Relaxed surfaces of AsSbIn2 (P41212)

Miller indices refer to the conventional cell with roughly a = 7.7 Å, c = 8.9 Å. A slab's termination, or an adsorbate's site, needn't be the most stable one. Unless it was free, the lattice is the bulk crystal's, which may come from another functional.

A (100) slab (8 As, 16 In and 8 Sb atoms), relaxed in r2SCAN+rVV10:
32
Lattice="7.6772 0 0 0 8.9405 0 0 0 27.1427" pbc="T T F"
Sb 1.616 4.479 7.003
As 1.536 0.004 7.207
In 6.687 4.365 7.871
In 6.787 0.1 8.026
Sb 5.2 6.72 8.197
As 5.253 2.219 8.289
In 2.426 2.168 8.42
In 2.262 6.78 8.531
In 5.335 2.338 10.972
In 5.163 6.591 11.058
As 2.5 6.692 11.214
Sb 2.527 2.251 11.254
As 6.352 4.482 12.093
Sb 6.384 8.918 12.06
In 1.354 4.582 12.258
In 1.533 8.831 12.381
In 6.145 4.36 14.762
In 6.323 0.112 14.884
As 1.325 0.011 15.049
Sb 1.293 4.448 15.083
As 5.177 2.221 15.929
Sb 5.15 6.721 15.888
In 2.515 2.121 16.085
In 2.343 6.808 16.17
In 5.416 2.31 18.612
In 5.251 6.638 18.722
Sb 2.477 2.25 18.946
As 2.424 6.689 18.854
In 0.89 4.57 19.116
In 0.991 8.835 19.272
As 6.141 4.474 19.936
Sb 6.062 0.009 20.14

A (201) slab (12 As, 24 In and 12 Sb atoms), relaxed in r2SCAN+rVV10 with the first 16 atoms held:
48
Lattice="7.6772 0 0 0 19.4594 0 0 0 24.1269" pbc="T T F"
In 5.114 12.197 10.697
As 2.436 12.309 10.717
As 6.275 9.847 10.784
In 1.276 9.96 10.804
As 1.403 4.633 11.598
Sb 5.241 2.171 11.667
In 6.401 4.724 11.666
In 2.41 2.223 11.826
In 5.268 16.568 12.407
Sb 6.275 13.955 12.548
Sb 2.436 16.417 12.48
In 1.429 13.803 12.621
In 6.248 8.689 13.202
In 2.563 6.188 13.362
As 5.241 6.279 13.43
Sb 1.402 8.741 13.362
As 2.394 4.316 7.091
As 6.129 1.549 7.229
In 0.898 2.33 7.756
In 4.777 3.655 7.905
As 1.369 15.964 7.865
Sb 5.376 13.152 7.993
Sb 2.243 8.457 8.596
In 2.773 13.944 8.634
In 6.628 15.522 8.776
Sb 6.28 5.781 8.987
In 1.536 5.769 9.146
In 4.84 8.12 9.447
In 6.279 0.451 9.665
Sb 1.448 0.481 9.836
In 2.55 17.336 9.788
As 5.254 17.476 9.875
As 2.423 1.077 14.245
In 5.145 1.071 14.299
As 6.251 18.097 14.296
In 1.271 18.153 14.392
In 2.832 10.677 14.788
As 1.403 12.825 15.135
In 6.27 12.777 15.14
In 1.157 2.972 15.514
Sb 5.422 10.114 15.53
In 4.894 4.712 15.575
Sb 2.257 5.445 16.127
In 2.823 14.779 16.184
In 6.59 16.343 16.286
Sb 6.255 2.475 16.494
Sb 1.512 17.096 17.033
As 5.234 14.301 17.06

A (101) slab (8 As, 16 In and 8 Sb atoms), relaxed in r2SCAN+rVV10 with the first 12 atoms held:
32
Lattice="7.6772 0 0 0 11.7844 0 0 0 25.2043" pbc="T T F"
In 5.114 1.572 10.702
As 2.436 1.673 10.754
In 2.563 6.825 11.446
As 5.241 6.892 11.538
In 6.248 9.259 12.042
Sb 1.402 9.261 12.21
In 1.429 2.529 13.018
Sb 6.275 2.695 12.994
In 5.268 5.231 13.642
Sb 2.436 5.064 13.666
Sb 5.241 10.283 14.451
In 2.41 10.284 14.618
Sb 6.079 7.481 7.014
Sb 2.407 10.445 7.52
In 1.031 8.05 7.767
In 4.968 9.652 8.334
Sb 5.462 3.236 8.389
In 2.87 3.776 9.154
In 6.253 5.785 9.338
As 1.335 5.882 9.304
In 1.332 11.125 10.05
As 6.275 11.072 10.089
As 1.39 0.879 15.138
In 6.353 0.976 15.256
As 6.315 6.093 15.914
In 1.369 6.279 16.014
In 4.649 8.077 16.116
In 2.786 2.409 16.754
As 2.227 8.652 16.755
In 6.589 3.861 17.356
As 5.192 1.703 17.517
Sb 1.516 4.424 18.208

A (201) slab (24 As, 48 In and 24 Sb atoms), relaxed in r2SCAN+rVV10:
96
Lattice="7.6772 0 0 0 38.9189 0 0 0 25.0281" pbc="T T F"
As 2.418 4.221 7.087
As 6.141 1.467 7.253
In 0.913 2.244 7.762
In 4.805 3.585 7.904
Sb 5.307 13.236 7.93
As 1.352 16.017 7.947
Sb 5.281 32.596 7.973
As 1.31 35.36 7.965
Sb 2.314 8.35 8.449
Sb 2.488 27.971 8.556
In 2.709 13.971 8.697
In 6.614 15.547 8.813
Sb 6.203 25.047 8.828
In 2.683 33.326 8.753
Sb 6.323 5.736 8.93
In 6.561 34.929 8.852
In 1.585 5.701 9.127
Sb 1.545 20.16 9.258
In 4.879 8.069 9.436
In 1.174 25.714 9.484
In 5.038 27.449 9.617
In 6.279 0.415 9.711
As 5.208 17.553 9.791
Sb 1.451 0.432 9.866
In 2.398 17.537 9.865
In 2.5 36.729 9.888
As 5.204 36.915 9.913
In 6.668 19.68 10.204
In 1.295 9.782 10.636
In 5.071 12.175 10.569
In 5.103 31.627 10.65
As 2.378 12.232 10.69
As 6.25 9.813 10.787
In 1.287 29.293 10.759
As 2.404 31.716 10.85
As 6.26 29.28 11.023
In 2.47 21.578 11.505
In 6.514 24.236 11.547
As 1.482 4.654 11.611
In 6.471 4.723 11.607
As 1.55 24.12 11.592
Sb 5.315 2.147 11.734
Sb 5.338 21.659 11.66
In 2.471 2.201 11.797
In 5.217 16.586 12.301
Sb 6.242 13.957 12.424
In 5.237 36.064 12.449
Sb 2.395 16.424 12.493
Sb 6.233 33.407 12.536
In 1.398 13.768 12.579
Sb 2.403 35.874 12.604
In 1.379 33.245 12.727
In 6.31 8.711 13.231
Sb 1.476 8.765 13.294
In 2.632 6.189 13.421
As 5.32 6.259 13.417
As 5.389 25.711 13.437
Sb 1.5 28.172 13.368
In 2.675 25.596 13.481
In 6.308 28.253 13.523
As 2.421 20.551 14.005
As 2.412 1.099 14.241
As 6.243 18.115 14.178
In 5.126 20.538 14.269
As 6.217 37.599 14.338
In 5.134 1.13 14.392
In 1.264 18.205 14.378
In 1.232 37.656 14.459
In 2.83 30.151 14.824
As 1.365 12.916 15.115
In 6.338 13.102 15.141
Sb 5.289 10.48 15.162
As 1.369 32.279 15.237
In 6.236 32.294 15.163
In 2.44 10.498 15.317
In 1.2 22.382 15.411
In 5.013 24.117 15.544
In 1.04 2.843 15.592
Sb 5.384 29.672 15.77
In 5.424 5.211 15.901
Sb 2.485 5.176 16.098
In 2.723 14.903 16.176
Sb 2.364 24.784 16.2
In 2.775 34.284 16.215
In 6.522 16.505 16.275
In 6.548 35.86 16.331
Sb 6.327 21.86 16.472
Sb 6.153 2.563 16.579
In 0.966 7.327 17.124
As 5.149 14.471 17.063
Sb 1.443 17.235 17.055
As 5.191 33.814 17.081
Sb 1.469 36.595 17.098
In 4.752 8.669 17.266
As 2.302 9.445 17.775
As 6.257 6.691 17.941
